Relaxed surfaces of Lu12SiZr10GeO42 (Cm)

Miller indices refer to the conventional cell with roughly a = 20.5 Å, b = 9.2 Å, c = 10.8 Å, beta = 100.5°. A slab's termination, or an adsorbate's site, needn't be the most stable one. Unless it was free, the lattice is the bulk crystal's, which may come from another functional.

A (40-1) slab (3 Ge, 36 Lu, 126 O, 3 Si and 30 Zr atoms), relaxed in r2SCAN with the first 105 atoms held:
198
Lattice="9.2397 0 0 4.6199 22.1724 0 0 0 31.4723" pbc="T T F"
Lu 6.434 18.424 11.954
Lu 12.046 18.424 11.954
O 2.983 13.946 12.128
O 6.256 13.946 12.128
Zr 4.62 21.703 12.058
O 4.62 17.041 12.25
O 4.62 10.248 12.257
O 4.62 3.268 12.545
O 2.962 6.276 12.543
O 6.277 6.276 12.543
Ge 9.24 20.753 12.501
O 4.62 0.332 12.707
Lu 2.933 1.788 12.783
Lu 6.307 1.788 12.783
Zr 4.62 5.288 12.905
O 7.782 19.893 13.015
O 10.697 19.893 13.015
O 9.24 15.78 13.212
O 9.24 9.045 13.364
O 7.579 12.052 13.414
O 10.9 12.052 13.414
Zr 9.24 4.203 13.519
Lu 1.755 7.669 13.638
Lu 7.484 7.669 13.638
Zr 9.24 11.039 13.774
O 1.642 3.143 13.872
O 7.598 3.143 13.872
O 9.24 6.232 13.918
O 4.62 21.685 14.007
O 4.62 14.977 14.117
Zr 4.62 10.17 14.21
O 6.252 18.075 14.196
O 12.228 18.075 14.196
Lu 2.859 13.553 14.396
Lu 6.381 13.553 14.396
Zr 4.62 17.005 14.548
O 2.974 9.156 14.606
O 6.266 9.156 14.606
O 4.62 12.163 14.641
O 4.62 5.482 14.828
O 3.265 1.303 15.047
O 5.975 1.303 15.047
Zr 9.24 15.965 15.135
Lu 7.552 19.464 15.244
Lu 10.928 19.464 15.244
O 9.24 21.04 15.208
O 7.582 14.965 15.485
O 10.897 14.965 15.485
O 9.24 17.994 15.484
Si 4.62 0.495 15.554
O 9.24 10.881 15.7
O 9.24 4.172 15.806
O 1.64 7.266 15.9
O 7.599 7.266 15.9
Zr 4.62 21.68 15.955
Lu 1.844 2.769 16.077
Lu 7.396 2.769 16.077
Zr 9.24 6.189 16.196
O 9.24 1.484 16.376
O 6.278 20.735 16.351
O 12.201 20.735 16.351
O 4.62 16.847 16.493
O 4.62 10.092 16.554
O 2.966 13.034 16.603
O 6.273 13.034 16.603
Zr 4.62 5.388 16.765
Lu 2.806 8.788 16.877
Lu 6.434 8.788 16.877
Zr 4.62 12.067 16.981
O 2.983 4.31 17.051
O 6.256 4.31 17.051
O 4.62 0.611 17.18
O 4.62 7.405 17.172
Ge 9.24 11.117 17.424
O 9.24 15.804 17.467
O 7.582 18.812 17.466
O 10.897 18.812 17.466
O 9.24 12.868 17.629
Lu 7.552 14.324 17.706
Lu 10.927 14.324 17.706
Zr 9.24 17.824 17.828
O 7.782 10.257 17.937
O 10.697 10.257 17.937
O 9.24 6.143 18.135
O 1.661 2.416 18.337
O 7.579 2.416 18.337
O 4.62 21.581 18.287
Zr 4.62 16.74 18.441
Lu 6.375 20.205 18.561
Lu 12.104 20.205 18.561
Zr 9.24 1.403 18.697
O 6.262 15.679 18.795
O 12.218 15.679 18.795
O 4.62 18.768 18.841
O 4.62 12.049 18.929
O 4.62 5.341 19.04
Zr 4.62 0.534 19.132
O 2.988 8.439 19.119
O 6.252 8.439 19.119
Lu 2.859 3.916 19.319
Lu 6.381 3.916 19.319
Zr 4.62 7.369 19.471
O 7.594 21.692 19.529
O 10.886 21.692 19.529
O 4.62 2.526 19.564
O 6.159 16.51 7.626
O 12.321 16.51 7.626
Zr 4.62 15.483 7.935
O 4.62 3.03 8.215
O 9.24 18.799 8.314
O 7.599 21.849 8.624
O 10.88 21.849 8.624
Lu 7.638 17.412 8.873
Lu 10.842 17.412 8.873
Zr 9.24 20.832 8.883
O 9.24 2.497 9.094
O 9.24 16.052 9.094
O 1.558 5.715 9.411
O 7.682 5.715 9.411
Lu 1.767 1.153 9.534
Lu 7.472 1.153 9.534
Zr 4.62 19.856 9.452
O 4.62 21.798 9.638
Zr 9.24 4.53 9.651
O 6.281 18.889 9.679
O 12.199 18.889 9.679
O 4.62 15.021 9.792
Zr 4.62 3.4 9.983
O 4.62 8.588 10.163
O 3.231 11.06 10.251
O 6.009 11.06 10.251
Lu 2.95 6.851 10.427
Lu 6.29 6.851 10.427
O 4.62 5.499 10.5
O 2.918 2.503 10.618
O 6.322 2.503 10.618
Si 4.62 10.227 10.619
O 9.24 20.411 10.782
O 9.24 13.653 10.91
O 7.563 16.87 11.016
O 10.917 16.87 11.016
Zr 9.24 9.111 11.209
Zr 9.24 15.689 11.206
Lu 7.38 12.378 11.273
Lu 11.099 12.378 11.273
O 7.567 8.247 11.4
O 10.912 8.247 11.4
O 9.24 11.052 11.427
O 4.62 19.723 11.543
O 1.621 0.501 11.637
O 7.619 0.501 11.637
O 9.24 4.302 11.562
Zr 4.62 15.023 11.829
O 9.24 18.122 19.724
O 7.859 13.79 19.816
O 10.62 13.79 19.816
Lu 7.576 9.913 20.107
Lu 10.904 9.913 20.107
Zr 9.24 6.442 20.239
O 9.24 11.473 20.182
O 1.718 5.407 20.343
O 7.522 5.407 20.343
O 9.24 8.529 20.446
O 9.24 1.396 20.596
Si 9.24 13.13 20.559
O 4.62 16.725 20.709
O 6.24 19.717 20.817
O 12.239 19.717 20.817
Zr 4.62 11.966 20.912
Lu 6.546 15.16 20.929
Lu 11.933 15.16 20.929
Zr 4.62 18.677 20.984
O 3.039 10.926 21.28
O 6.2 10.926 21.28
O 4.62 14 21.343
O 2.889 3.249 21.396
O 6.351 3.249 21.396
O 4.62 0.398 21.472
O 4.62 7.369 21.463
Zr 9.24 17.822 21.653
Lu 7.506 21.292 21.705
Lu 10.973 21.292 21.705
O 7.57 16.781 21.783
O 10.909 16.781 21.783
O 9.24 13.639 22.039
Zr 4.62 2.428 22.075
O 9.24 19.83 22.177
O 9.24 5.879 22.25
Ge 9.24 1.247 22.356
Lu 1.66 4.554 22.449
Lu 7.579 4.554 22.449
O 1.451 0.294 22.655
O 7.789 0.294 22.655
O 9.24 2.982 22.846
Zr 4.62 6.728 23.289
O 3.064 5.723 23.515
O 6.176 5.723 23.515
O 4.62 2.617 23.862
